Relaxed structures from a DFT study of As on C's site at the single Shockley stacking fault (3,1) on (0001) in SiC (P63mc); 4H polytype

They can include metastable forms, forms that only their symmetry keeps from distorting, and reference structures, such as a clean host or a free molecule. Many lattices were held, and may come from another functional. Learned potentials proposed many of the starting structures, and made any amorphous part.

A periodic cell with the fault and a point defect at one site (1 As, 143 C and 144 Si atoms, charge +1), relaxed in r2SCAN:
288
Lattice="9.2277 -5.3276 0 0 10.6552 0 -1.538 -0.8879 30.2142" pbc="T T T"
C 4.614 -2.665 1.885
C 7.69 -2.664 1.886
C 0 -0.001 1.886
C 3.076 -0.001 1.886
C 6.151 -0.001 1.883
C 1.538 2.663 1.886
C 4.613 2.662 1.885
C 7.689 2.662 1.886
C 0 5.327 1.885
C 3.075 5.327 1.883
C 6.151 5.326 1.886
C 1.538 7.99 1.886
Si 7.689 -4.44 2.5
Si 3.077 -1.778 2.501
Si 6.151 -1.775 2.501
Si 1.538 0.887 2.501
Si 4.615 0.886 2.5
Si 7.688 0.886 2.501
Si 6.15 3.55 2.501
Si 0 3.552 2.501
Si 3.076 3.552 2.5
Si 1.539 6.213 2.501
Si 4.612 6.214 2.501
Si 0 8.877 2.5
C 7.685 -4.44 4.391
C 3.076 -1.779 4.392
C 6.149 -1.774 4.39
C 1.538 0.888 4.391
C 4.615 0.886 4.39
C 7.686 0.884 4.391
C 6.148 3.549 4.392
C -0.002 3.552 4.392
C 3.075 3.554 4.39
C 1.538 6.211 4.39
C 4.608 6.213 4.39
C -0.002 8.875 4.391
Si 6.142 -3.549 5.005
Si 1.538 -0.891 5.007
Si 4.611 -0.888 5.017
Si 7.687 -0.891 5.017
Si -0.002 1.777 5.007
Si 3.082 1.779 5.005
Si 6.151 1.774 5.017
Si 1.537 4.437 5.017
Si 4.613 4.439 5.017
Si 7.685 4.437 5.008
Si -0.002 7.093 5.005
Si 3.072 7.102 5.017
C 6.132 -3.544 6.897
C 1.537 -0.891 6.905
C 4.608 -0.886 6.919
C 7.686 -0.894 6.919
C -0.003 1.776 6.905
C 3.091 1.784 6.897
C 6.154 1.775 6.919
C 1.537 4.434 6.919
C 4.615 4.441 6.918
C 7.686 4.437 6.905
C -0.003 7.082 6.897
C 3.069 7.103 6.919
Si 7.664 -4.428 7.485
Si 3.071 -1.776 7.535
Si 6.144 -1.775 7.532
Si 1.559 0.9 7.485
Si 4.616 0.89 7.532
Si 7.688 0.88 7.532
Si -0.002 3.548 7.535
Si 3.079 3.553 7.532
Si 6.152 3.551 7.535
Si 1.535 6.208 7.532
Si 4.606 6.217 7.532
Si -0.002 8.851 7.485
C 7.655 -4.422 9.369
C 3.069 -1.774 9.439
C 6.143 -1.776 9.429
C 1.568 0.905 9.37
C 4.616 0.892 9.429
C 7.69 0.88 9.429
C -0.002 3.545 9.439
C 3.081 3.552 9.429
C 6.155 3.553 9.439
C 1.533 6.208 9.429
C 4.607 6.22 9.429
C -0.002 8.841 9.369
Si -0.003 -0.001 9.749
Si 4.608 -2.662 10.063
Si 7.678 -2.659 10.052
Si 3.084 0.005 10.053
Si 6.15 -0.001 10.057
Si 1.546 2.669 10.053
Si 4.616 2.665 10.064
Si 7.688 2.651 10.053
Si -0.002 5.322 10.063
Si 3.074 5.327 10.057
Si 6.14 5.333 10.053
Si 1.536 7.979 10.053
C 4.603 -2.659 11.964
C 7.652 -2.615 11.964
As -0.001 0 11.956
C 3.136 0.007 11.963
C 6.151 0 11.958
C 7.665 2.607 11.964
C 1.574 2.713 11.964
C 4.622 2.669 11.964
C -0.001 5.316 11.964
C 3.075 5.327 11.958
C 6.09 5.334 11.964
C 1.561 7.935 11.964
Si 3.075 -1.776 12.6
Si 6.119 -1.745 12.597
Si 7.678 0.845 12.597
Si 4.656 0.9 12.597
Si -0.001 3.551 12.6
Si 3.107 3.583 12.597
Si 6.151 3.552 12.6
Si 1.548 6.172 12.597
Si 4.57 6.227 12.597
Si 7.443 -4.298 12.701
Si 1.783 1.03 12.701
Si -0.001 8.595 12.702
C 7.656 -4.42 14.541
C 3.073 -1.774 14.484
C 6.142 -1.772 14.488
C 1.571 0.908 14.541
C 4.622 0.894 14.488
C 7.691 0.878 14.488
C 0 3.549 14.484
C 3.085 3.556 14.488
C 6.154 3.553 14.484
C 1.536 6.206 14.488
C 4.605 6.222 14.488
C 0 8.841 14.541
Si 1.548 -0.893 15.131
Si 4.61 -0.881 15.122
Si 7.685 -0.894 15.122
Si 0 1.788 15.131
Si 6.159 1.776 15.122
Si 1.542 4.434 15.122
Si 4.617 4.446 15.122
Si 7.679 4.434 15.131
Si 3.068 7.103 15.122
Si 6.121 -3.534 15.16
Si 3.106 1.794 15.16
Si 0 7.068 15.16
C 6.14 -3.544 17.025
C 1.539 -0.887 17.008
C 4.612 -0.885 17.004
C 7.69 -0.891 17.004
C 0.001 1.777 17.007
C 3.089 1.784 17.025
C 6.156 1.778 17.004
C 1.539 4.437 17.004
C 4.617 4.443 17.004
C 7.69 4.44 17.007
C 0.001 7.09 17.025
C 3.073 7.106 17.004
Si 7.688 -2.662 17.646
Si 0.001 0.001 17.642
Si 3.079 0.003 17.646
Si 6.153 0.001 17.64
Si 1.541 2.666 17.646
Si 7.691 2.662 17.646
Si 3.077 5.329 17.64
Si 6.151 5.33 17.646
Si 1.538 7.99 17.646
Si 4.605 -2.658 17.65
Si 4.624 2.67 17.65
Si 0.001 5.318 17.65
C 4.611 -2.661 19.532
C 7.691 -2.663 19.529
C 0.001 0.001 19.526
C 3.077 0.002 19.529
C 6.153 0.001 19.526
C 1.539 2.665 19.529
C 4.619 2.667 19.532
C 7.691 2.665 19.529
C 0.001 5.324 19.532
C 3.077 5.329 19.526
C 6.153 5.329 19.529
C 1.539 7.993 19.529
Si 6.152 -3.55 20.161
Si 1.539 -0.887 20.161
Si 4.615 -0.886 20.162
Si 7.69 -0.888 20.162
Si 0.001 1.777 20.161
Si 3.078 1.778 20.161
Si 6.154 1.777 20.162
Si 1.54 4.44 20.162
Si 4.615 4.442 20.162
Si 7.691 4.441 20.161
Si 0.001 7.103 20.161
Si 3.076 7.104 20.162
C 6.152 -3.551 22.047
C 1.538 -0.887 22.047
C 4.614 -0.887 22.048
C 7.689 -0.888 22.048
C 0 1.776 22.047
C 3.077 1.777 22.047
C 6.153 1.776 22.048
C 1.539 4.44 22.048
C 4.614 4.441 22.048
C 7.69 4.44 22.046
C 0 7.104 22.047
C 3.076 7.103 22.048
Si 4.614 -2.663 22.672
Si 7.69 -2.664 22.672
Si 0 0 22.672
Si 3.076 0.001 22.672
Si 6.152 0 22.673
Si 1.538 2.664 22.672
Si 4.614 2.664 22.672
Si 7.69 2.664 22.672
Si 0 5.328 22.672
Si 3.076 5.328 22.673
Si 6.152 5.328 22.672
Si 1.538 7.992 22.672
C 4.614 -2.664 24.554
C 7.69 -2.664 24.554
C 0 0 24.554
C 3.076 0 24.554
C 6.152 0 24.555
C 1.538 2.664 24.554
C 4.614 2.664 24.554
C 7.69 2.664 24.554
C 0 5.327 24.554
C 3.076 5.327 24.554
C 6.152 5.328 24.554
C 1.538 7.991 24.554
Si 7.69 -4.44 25.184
Si 3.076 -1.776 25.183
Si 6.152 -1.776 25.184
Si 1.538 0.888 25.183
Si 4.614 0.888 25.184
Si 7.69 0.888 25.184
Si 0 3.552 25.183
Si 3.076 3.551 25.184
Si 6.152 3.552 25.184
Si 1.538 6.215 25.184
Si 4.614 6.215 25.184
Si 0 8.879 25.184
C 7.69 -4.44 27.074
C 3.076 -1.776 27.073
C 6.152 -1.776 27.074
C 1.538 0.888 27.073
C 4.614 0.888 27.074
C 7.69 0.888 27.074
C 0 3.551 27.073
C 3.076 3.551 27.074
C 6.152 3.551 27.074
C 1.538 6.215 27.074
C 4.614 6.215 27.074
C 0 8.879 27.074
Si 4.614 -2.664 27.694
Si 7.69 -2.664 27.694
Si 0 0 27.694
Si 3.076 0 27.694
Si 6.152 0 27.694
Si 1.538 2.663 27.694
Si 4.614 2.664 27.694
Si 7.69 2.664 27.694
Si 0 5.327 27.694
Si 3.076 5.327 27.694
Si 6.152 5.327 27.694
Si 1.538 7.991 27.694
C 4.614 -2.664 29.58
C 7.69 -2.664 29.58
C 0 0 29.581
C 3.076 0 29.58
C 6.152 0 29.58
C 1.538 2.663 29.58
C 4.614 2.663 29.581
C 7.69 2.663 29.581
C 0 5.327 29.58
C 3.077 5.327 29.58
C 6.152 5.327 29.581
C 1.539 7.991 29.58
Si 3.076 -3.552 30.205
Si 6.152 -3.552 30.206
Si -1.538 -0.888 30.206
Si 1.539 -0.888 30.206
Si 4.614 -0.888 30.204
Si 0 1.776 30.206
Si 3.076 1.775 30.205
Si 6.152 1.775 30.206
Si -1.538 4.439 30.205
Si 1.538 4.439 30.204
Si 4.614 4.439 30.206
Si 0.001 7.103 30.206

A periodic cell with the fault and a point defect at one site (1 As, 143 C and 144 Si atoms, charge +1), relaxed in r2SCAN:
288
Lattice="9.2277 -5.3276 0 0 10.6552 0 -1.538 -0.8879 30.2142" pbc="T T T"
Si 7.689 -2.662 0.02
Si 6.196 -0.006 0.007
Si 9.214 0.041 0.007
Si 7.664 2.632 0.007
Si 4.618 2.666 0.02
Si 6.111 5.322 0.007
Si 3.093 5.37 0.007
Si 1.539 7.99 0.019
Si 4.643 7.96 0.007
Si 3.318 -0.138 0.104
Si 1.54 2.944 0.104
Si 8.989 5.19 0.103
C 4.622 -2.668 1.903
C 7.697 -2.665 1.911
C -0.031 -0.018 1.949
C 3.112 -0.018 1.949
C 6.162 -0.001 1.903
C 1.541 2.704 1.949
C 4.612 2.663 1.911
C 7.686 2.66 1.903
C 0.001 5.337 1.903
C 3.08 5.337 1.903
C 6.146 5.326 1.903
C 1.54 7.998 1.911
Si 6.156 -1.776 2.538
Si 1.54 0.889 2.523
Si 7.692 0.889 2.542
Si 6.153 3.552 2.538
Si 1.54 6.219 2.538
Si 4.616 6.217 2.542
Si 7.671 -4.436 2.561
Si 3.086 -1.794 2.561
Si 4.637 0.892 2.561
Si -0.011 3.57 2.561
Si 3.091 3.57 2.561
Si -0.006 8.861 2.561
C 7.685 -4.436 4.431
C 3.08 -1.781 4.431
C 6.154 -1.774 4.42
C 1.541 0.89 4.407
C 4.624 0.891 4.431
C 7.693 0.889 4.422
C -0.003 3.558 4.431
C 3.084 3.558 4.431
C 6.155 3.554 4.42
C 1.541 6.216 4.419
C 4.617 6.217 4.422
C 0.001 8.874 4.431
Si 6.15 -3.548 5.063
Si 1.541 -0.888 5.055
Si 4.618 -0.888 5.061
Si 7.688 -0.885 5.063
Si 0.001 1.778 5.055
Si 3.08 1.778 5.055
Si 6.159 1.78 5.063
Si 1.54 4.443 5.06
Si 4.621 4.443 5.063
Si 7.69 4.44 5.061
Si 0.003 7.1 5.063
Si 3.078 7.1 5.063
C 6.152 -3.549 6.947
C 1.54 -0.886 6.941
C 4.616 -0.887 6.945
C 7.689 -0.886 6.946
C 0.002 1.776 6.941
C 3.077 1.776 6.941
C 6.155 1.778 6.946
C 1.54 4.441 6.944
C 4.618 4.441 6.946
C 7.691 4.44 6.945
C 0.002 7.102 6.947
C 3.077 7.102 6.946
Si 7.691 -4.438 7.57
Si 3.077 -1.775 7.57
Si 6.153 -1.774 7.573
Si 1.54 0.889 7.569
Si 4.616 0.889 7.57
Si 7.691 0.889 7.574
Si 0.001 3.552 7.57
Si 3.078 3.553 7.57
Si 6.154 3.553 7.574
Si 1.54 6.215 7.574
Si 4.615 6.216 7.573
Si 0.002 8.88 7.57
C 1.539 0.888 9.449
C 7.691 -4.439 9.451
C 3.077 -1.775 9.451
C 6.153 -1.775 9.453
C 4.615 0.889 9.45
C 7.691 0.889 9.453
C 0.001 3.552 9.45
C 3.077 3.552 9.45
C 6.154 3.553 9.453
C 1.539 6.216 9.453
C 4.615 6.216 9.452
C 0.001 8.88 9.45
Si 4.615 -2.663 10.083
Si 7.691 -2.663 10.083
Si 0.001 0.001 10.082
Si 3.077 0.001 10.082
Si 6.153 0.001 10.083
Si 1.539 2.664 10.082
Si 4.615 2.664 10.083
Si 7.691 2.664 10.083
Si 0.001 5.328 10.083
Si 3.077 5.328 10.083
Si 6.153 5.329 10.083
Si 1.539 7.992 10.083
C 4.614 -2.664 11.971
C 7.69 -2.664 11.971
C 0 0 11.97
C 3.076 0 11.97
C 6.152 0.001 11.971
C 1.538 2.664 11.97
C 4.614 2.664 11.971
C 7.691 2.664 11.971
C 0 5.328 11.971
C 3.077 5.328 11.971
C 6.153 5.328 11.971
C 1.539 7.992 11.971
Si 7.69 -4.439 12.594
Si 3.076 -1.776 12.593
Si 6.152 -1.776 12.593
Si 1.538 0.888 12.593
Si 4.614 0.888 12.594
Si 7.69 0.888 12.594
Si 0 3.552 12.594
Si 3.076 3.552 12.593
Si 6.152 3.552 12.593
Si 1.538 6.215 12.593
Si 4.614 6.216 12.594
Si 0.001 8.88 12.594
C 7.69 -4.439 14.478
C 3.076 -1.776 14.478
C 6.152 -1.776 14.478
C 1.538 0.888 14.478
C 4.614 0.888 14.478
C 7.69 0.888 14.479
C 0 3.552 14.478
C 3.076 3.552 14.478
C 6.152 3.552 14.478
C 1.538 6.216 14.478
C 4.614 6.216 14.479
C 0 8.88 14.479
Si 6.152 -3.552 15.1
Si 1.538 -0.888 15.1
Si 4.614 -0.888 15.1
Si 7.69 -0.888 15.1
Si 0 1.776 15.1
Si 3.076 1.776 15.1
Si 6.152 1.776 15.1
Si 1.538 4.44 15.1
Si 4.614 4.439 15.1
Si 7.69 4.44 15.1
Si 0 7.104 15.1
Si 3.076 7.104 15.1
C 6.151 -3.552 16.987
C 1.537 -0.888 16.987
C 4.613 -0.888 16.987
C 7.689 -0.888 16.987
C -0.001 1.776 16.987
C 3.075 1.776 16.987
C 6.151 1.776 16.987
C 1.537 4.44 16.987
C 4.613 4.44 16.987
C 7.689 4.44 16.987
C -0.001 7.104 16.987
C 3.075 7.103 16.987
Si 4.613 -2.664 17.611
Si 7.689 -2.664 17.612
Si -0.001 0 17.612
Si 3.075 0 17.612
Si 6.151 0 17.611
Si 1.537 2.664 17.612
Si 4.613 2.663 17.611
Si 7.689 2.664 17.612
Si -0.001 5.328 17.611
Si 3.075 5.327 17.611
Si 6.151 5.327 17.612
Si 1.537 7.991 17.612
C 4.612 -2.665 19.504
C 7.688 -2.664 19.506
C -0.002 -0.001 19.506
C 3.074 -0.001 19.506
C 6.15 0 19.503
C 1.536 2.664 19.506
C 4.611 2.663 19.504
C 7.687 2.663 19.506
C -0.002 5.328 19.504
C 3.074 5.327 19.504
C 6.15 5.326 19.506
C 1.537 7.99 19.506
Si 6.15 -3.552 20.126
Si 1.536 -0.889 20.127
Si 4.614 -0.89 20.126
Si 7.688 -0.886 20.126
Si -0.002 1.775 20.127
Si 3.074 1.775 20.126
Si 6.148 1.774 20.126
Si 1.536 4.441 20.126
Si 4.61 4.438 20.126
Si 7.688 4.439 20.127
Si -0.002 7.103 20.127
Si 3.076 7.102 20.126
C 6.15 -3.553 22.022
C 1.537 -0.889 22.024
C 4.615 -0.891 22.02
C 7.688 -0.884 22.021
C -0.002 1.776 22.024
C 3.073 1.775 22.022
C 6.146 1.774 22.021
C 1.535 4.444 22.021
C 4.609 4.436 22.021
C 7.687 4.439 22.024
C -0.002 7.103 22.023
C 3.078 7.101 22.021
Si 4.614 -2.665 22.64
Si 7.687 -2.658 22.632
Si -0.002 0 22.636
Si 3.08 -0.003 22.632
Si 6.15 -0.001 22.64
Si 1.537 2.67 22.632
Si 4.61 2.662 22.641
Si 7.683 2.66 22.632
Si -0.002 5.329 22.641
Si 3.074 5.327 22.64
Si 6.144 5.324 22.632
Si 1.541 7.987 22.632
C 4.613 -2.665 24.535
C 7.687 -2.652 24.521
C -0.001 0 24.541
C 3.087 -0.005 24.521
C 6.151 0 24.535
C 1.539 2.676 24.521
C 4.612 2.663 24.535
C 7.679 2.656 24.521
C -0.001 5.328 24.535
C 3.075 5.327 24.535
C 6.139 5.323 24.521
C 1.547 7.983 24.521
Si 7.66 -4.423 25.116
Si 1.567 0.905 25.115
Si -0.001 8.845 25.116
Si 3.077 -1.777 25.156
Si 6.148 -1.773 25.16
Si 4.617 0.889 25.16
Si 7.688 0.884 25.16
Si -0.001 3.554 25.156
Si 3.078 3.555 25.16
Si 6.149 3.551 25.156
Si 1.538 6.211 25.16
Si 4.609 6.216 25.16
C 7.654 -4.418 27.006
C 1.575 0.91 27.006
C 0.001 8.838 27.006
C 3.079 -1.777 27.062
C 6.15 -1.774 27.062
C 4.617 0.889 27.062
C 7.689 0.886 27.062
C 0 3.555 27.062
C 3.078 3.554 27.062
C 6.15 3.551 27.062
C 1.539 6.214 27.062
C 4.612 6.217 27.062
Si 0 0 27.342
Si 4.618 -2.666 27.689
Si 7.689 -2.65 27.679
Si 3.088 -0.005 27.679
Si 6.152 0 27.683
Si 1.54 2.678 27.679
Si 4.611 2.662 27.689
Si 7.68 2.657 27.679
Si 0.001 5.333 27.689
Si 3.076 5.328 27.683
Si 6.141 5.323 27.679
Si 1.549 7.984 27.679
As 0.002 0.002 29.544
C 4.623 -2.667 29.585
C 7.662 -2.609 29.583
C 3.139 -0.001 29.583
C 6.153 0.001 29.574
C 7.659 2.613 29.583
C 1.569 2.719 29.583
C 4.608 2.661 29.585
C 0.001 5.337 29.585
C 3.078 5.329 29.574
C 6.092 5.326 29.583
C 1.572 7.94 29.583

A periodic cell with the fault and a point defect at one site (1 As, 143 C and 144 Si atoms, charge +1), relaxed in r2SCAN:
288
Lattice="9.2277 -5.3276 0 0 10.6552 0 -1.538 -0.8879 30.2142" pbc="T T T"
C 4.606 -2.657 1.894
C 7.655 -2.613 1.893
As 0.002 0.001 1.886
C 3.139 0.008 1.893
C 6.153 0.001 1.887
C 7.667 2.608 1.893
C 1.576 2.714 1.893
C 4.625 2.67 1.894
C 0.002 5.318 1.894
C 3.078 5.329 1.887
C 6.092 5.336 1.893
C 1.564 7.936 1.893
Si 3.077 -1.775 2.529
Si 6.122 -1.744 2.526
Si 7.68 0.846 2.526
Si 4.658 0.901 2.526
Si 0.002 3.553 2.529
Si 3.109 3.584 2.526
Si 6.153 3.553 2.529
Si 1.551 6.174 2.526
Si 4.573 6.228 2.526
Si 7.445 -4.297 2.63
Si 1.786 1.031 2.63
Si 0.001 8.596 2.63
C 3.076 -1.774 4.413
C 6.144 -1.771 4.416
C 4.623 0.895 4.416
C 7.692 0.879 4.416
C 0.002 3.551 4.413
C 3.087 3.557 4.416
C 6.155 3.554 4.413
C 1.538 6.206 4.416
C 4.607 6.222 4.416
C 7.657 -4.419 4.468
C 1.573 0.908 4.468
C 0.001 8.841 4.468
Si 6.122 -3.533 5.093
Si 1.549 -0.893 5.063
Si 4.613 -0.88 5.056
Si 7.686 -0.893 5.056
Si 0.001 1.788 5.063
Si 3.108 1.794 5.093
Si 6.161 1.775 5.056
Si 1.544 4.435 5.056
Si 4.618 4.448 5.056
Si 7.681 4.435 5.063
Si 0.001 7.069 5.093
Si 3.07 7.103 5.056
C 1.538 -0.887 6.945
C 4.612 -0.884 6.944
C 7.688 -0.892 6.944
C 0.001 1.776 6.945
C 6.157 1.777 6.944
C 1.54 4.436 6.944
C 4.617 4.444 6.944
C 7.691 4.44 6.945
C 3.072 7.104 6.944
C 6.141 -3.545 6.964
C 3.088 1.783 6.964
C 0.001 7.09 6.964
Si 7.688 -4.438 7.576
Si 3.076 -1.775 7.575
Si 6.148 -1.77 7.582
Si 1.541 0.89 7.576
Si 4.621 0.889 7.582
Si 7.688 0.882 7.582
Si 0.001 3.552 7.575
Si 3.081 3.557 7.582
Si 6.153 3.552 7.575
Si 1.541 6.21 7.582
Si 4.608 6.217 7.582
Si 0.001 8.877 7.576
C 7.689 -4.439 9.454
C 3.076 -1.776 9.454
C 6.151 -1.773 9.458
C 1.538 0.888 9.454
C 4.616 0.888 9.458
C 7.688 0.886 9.459
C 0 3.552 9.454
C 3.077 3.554 9.458
C 6.152 3.552 9.454
C 1.539 6.213 9.458
C 4.611 6.215 9.458
C 0 8.879 9.454
Si 4.613 -2.663 10.09
Si 7.689 -2.663 10.089
Si 0 0 10.087
Si 3.077 0 10.089
Si 6.152 0 10.095
Si 1.538 2.664 10.089
Si 4.615 2.664 10.09
Si 7.689 2.663 10.089
Si 0 5.327 10.09
Si 3.076 5.328 10.095
Si 6.151 5.328 10.089
Si 1.538 7.991 10.089
C 4.613 -2.664 11.976
C 7.689 -2.664 11.975
C 0 0 11.974
C 3.076 0 11.975
C 6.151 0 11.979
C 1.538 2.664 11.975
C 4.614 2.664 11.976
C 7.69 2.664 11.975
C 0 5.327 11.976
C 3.076 5.328 11.979
C 6.151 5.328 11.975
C 1.538 7.991 11.975
Si 7.69 -4.44 12.6
Si 3.075 -1.776 12.601
Si 6.151 -1.776 12.602
Si 1.538 0.888 12.6
Si 4.613 0.888 12.602
Si 7.69 0.888 12.602
Si 0 3.551 12.601
Si 3.076 3.552 12.602
Si 6.152 3.552 12.601
Si 1.537 6.216 12.602
Si 4.614 6.216 12.602
Si 0 8.88 12.6
C 7.689 -4.44 14.483
C 3.076 -1.776 14.483
C 6.151 -1.776 14.484
C 1.538 0.888 14.483
C 4.613 0.888 14.484
C 7.69 0.888 14.484
C 0 3.552 14.483
C 3.076 3.552 14.484
C 6.152 3.552 14.483
C 1.537 6.216 14.484
C 4.614 6.216 14.484
C 0 8.88 14.483
Si 6.152 -3.552 15.108
Si 1.537 -0.888 15.107
Si 4.613 -0.888 15.108
Si 7.689 -0.888 15.108
Si 0 1.776 15.107
Si 3.075 1.776 15.108
Si 6.151 1.776 15.108
Si 1.538 4.44 15.108
Si 4.614 4.44 15.108
Si 7.69 4.44 15.108
Si 0 7.104 15.108
Si 3.075 7.104 15.108
C 6.152 -3.551 16.992
C 1.538 -0.888 16.992
C 4.614 -0.888 16.992
C 7.69 -0.888 16.992
C 0 1.776 16.992
C 3.076 1.776 16.992
C 6.152 1.776 16.992
C 1.538 4.44 16.992
C 4.614 4.44 16.992
C 7.69 4.44 16.992
C 0 7.104 16.992
C 3.076 7.104 16.992
Si 4.614 -2.664 17.619
Si 7.69 -2.664 17.619
Si 0 0 17.619
Si 3.075 0 17.619
Si 6.152 0 17.619
Si 1.538 2.664 17.619
Si 4.614 2.664 17.619
Si 7.69 2.664 17.619
Si 0 5.328 17.619
Si 3.076 5.328 17.619
Si 6.152 5.328 17.619
Si 1.538 7.992 17.619
C 4.613 -2.664 19.509
C 7.689 -2.664 19.51
C -0.001 0 19.51
C 3.075 0 19.509
C 6.151 0 19.51
C 1.537 2.664 19.509
C 4.613 2.664 19.51
C 7.689 2.664 19.51
C -0.001 5.328 19.51
C 3.075 5.328 19.51
C 6.151 5.328 19.511
C 1.537 7.991 19.51
Si 6.151 -3.552 20.134
Si 1.537 -0.888 20.134
Si 4.613 -0.888 20.132
Si 7.689 -0.888 20.134
Si -0.001 1.776 20.134
Si 3.075 1.776 20.133
Si 6.151 1.776 20.134
Si 1.537 4.44 20.132
Si 4.613 4.44 20.134
Si 7.689 4.44 20.134
Si -0.001 7.103 20.134
Si 3.075 7.103 20.134
C 6.151 -3.551 22.027
C 1.538 -0.888 22.028
C 4.613 -0.888 22.024
C 7.689 -0.887 22.027
C -0.001 1.777 22.027
C 3.074 1.775 22.027
C 6.15 1.775 22.028
C 1.537 4.44 22.024
C 4.612 4.439 22.028
C 7.689 4.44 22.028
C 0 7.103 22.027
C 3.076 7.103 22.027
Si 4.613 -2.662 22.643
Si 7.689 -2.663 22.644
Si 0 0 22.643
Si 3.077 -0.001 22.643
Si 6.149 -0.001 22.643
Si 1.537 2.665 22.643
Si 4.612 2.663 22.644
Si 7.689 2.663 22.643
Si 0 5.327 22.643
Si 3.073 5.327 22.643
Si 6.15 5.328 22.643
Si 1.538 7.991 22.644
C 4.612 -2.66 24.533
C 7.689 -2.662 24.534
C 0.002 0.002 24.533
C 3.079 0 24.533
C 6.149 -0.003 24.533
C 1.539 2.667 24.533
C 4.612 2.663 24.534
C 7.689 2.661 24.533
C 0.002 5.325 24.533
C 3.072 5.327 24.533
C 6.149 5.329 24.533
C 1.539 7.991 24.534
Si 1.546 0.893 25.148
Si 7.689 0.879 25.148
Si 4.606 6.22 25.148
Si 7.689 -4.437 25.15
Si 3.075 -1.774 25.16
Si 6.151 -1.777 25.16
Si 4.615 0.888 25.16
Si 0.001 3.551 25.16
Si 3.077 3.553 25.16
Si 6.149 3.55 25.15
Si 1.536 6.216 25.16
Si 0.002 8.878 25.15
C 7.691 -4.437 27.048
C 1.556 0.899 27.04
C 7.691 0.869 27.04
C 6.151 3.552 27.047
C 4.598 6.226 27.04
C 0.002 8.879 27.048
C 3.074 -1.772 27.062
C 6.151 -1.78 27.062
C 4.619 0.89 27.062
C 0.002 3.548 27.062
C 3.08 3.556 27.062
C 1.534 6.217 27.062
Si 0.024 0.014 27.628
Si 7.691 2.638 27.628
Si 6.129 5.342 27.628
Si 4.609 -2.661 27.675
Si 7.691 -2.665 27.678
Si 3.082 0.005 27.675
Si 6.153 -0.005 27.675
Si 1.544 2.667 27.675
Si 4.617 2.666 27.678
Si 0 5.322 27.675
Si 3.072 5.332 27.675
Si 1.537 7.993 27.678
C 0.034 0.02 29.513
C 7.692 2.628 29.513
C 6.121 5.347 29.513
C 4.609 -2.661 29.572
C 7.692 -2.668 29.582
C 3.082 0.007 29.572
C 6.156 -0.005 29.572
C 1.546 2.666 29.572
C 4.621 2.668 29.582
C -0.001 5.322 29.572
C 3.073 5.334 29.572
C 1.535 7.996 29.582
Si 7.691 4.441 29.892
Si 3.073 -3.548 30.207
Si 6.143 -3.545 30.196
Si 1.55 -0.881 30.196
Si 4.616 -0.887 30.201
Si 0.012 1.783 30.196
Si 3.082 1.78 30.207
Si 6.154 1.765 30.196
Si -1.536 4.436 30.207
Si 1.54 4.441 30.201
Si 4.606 4.447 30.196
Si 0.002 7.093 30.196
